Relaxed crystal structures

CuMgInTe3 (I-42d), relaxed in r2SCAN:
{"group": "I-42d", "cell": {"a": 6.305, "c": 37.981}, "sites": [["Mg", "4a", 0, 0, 0], ["Mg", "4b", 0, 0, 0.5], ["Cu", "8c", 0, 0, 0.165], ["In", "8c", 0, 0, 0.3344], ["Te", "8d", 0.2189, 0.25, 0.125], ["Te", "16e", 0.7654, 0.2658, 0.0439]]}
